Orthorhombic Fr2BiP2 from first principles

Fr2BiP2 was modelled from Fr2AsP2 (Fmmm; itself a constructed crystal) by replacing As by Bi.

The geometry is from HSE06 (our DFT code, 480 eV cutoff) under symmetry constraints. Values from r2SCAN (our DFT code) and the machine-learned potential PET-MAD-S 1.6 follow a separate relaxation.

Computing times, on virtual CPUs of a shared Intel Xeon server
Method | k-points | One run
HSE06 (our DFT code) | 4×4×4 | 2.6 min on 6 CPUs
HSE06 (VASP) | 2×2×2 | not given
r2SCAN (our DFT code) | 4×4×4 | 2.4 min on 2 CPUs
SCAN (VASP) | 4×4×4 | not given
MN12-SX (VASP) | 2×2×2 | not given
PET-MAD-S 1.6 | n/a | 1.7 s on 1 CPU
One run is the wall time to compute the 10-atom cell from scratch, at fixed geometry with those k-points, plus any analysis of its bands, orbitals and charges, which differs between methods. Semilocal runs correct the energies, forces and stresses of HSE06 (VASP) for a coarse k-mesh, and a single run's time leaves them out.

Spin-orbit coupling is left out of the properties listed below, though the crystal holds Bi. The formation energy's elemental references include orthorhombic P.

The crystal is orthorhombic (Fmmm). Its primitive cell in POSCAR format:
Fr2BiP2
1.0
0 5.4026 7.8915
5.1797 0 7.8915
5.1797 5.4026 0
P Bi Fr
4 2 4
Direct
0.2217 0.6431 0.7783
0.7783 0.3569 0.2217
0.6431 0.2217 0.3569
0.3569 0.7783 0.6431
0.3458 0.3458 0.6542
0.6542 0.6542 0.3458
0.25 0.25 0.25
0.75 0.75 0.75
0.2176 0.7824 0.2176
0.7824 0.2176 0.7824

Property | Method and value
Band gap (eV) | HSE06 gives 0.66, r2SCAN gives 0.34
Formation energy (eV/atom) | HSE06 gives −0.306, r2SCAN gives −0.407, PET-MAD-S 1.6 gives −0.406
Volume per atom (Å³) | HSE06 gives 44.17, r2SCAN gives 43.73, PET-MAD-S 1.6 gives 43.52
Harmonic-mean electron mass (m_e) | r2SCAN gives 0.846
Harmonic-mean hole mass (m_e) | r2SCAN gives 0.67

In HSE06 the gap is indirect; the valence edge is mainly P p. PBEsol in our DFT code disagrees on the band gap, giving 0.09 eV.

At 0 K, PBEsol in our DFT code finds it unstable, with imaginary vibration at the zone centre (down to 68i cm⁻¹).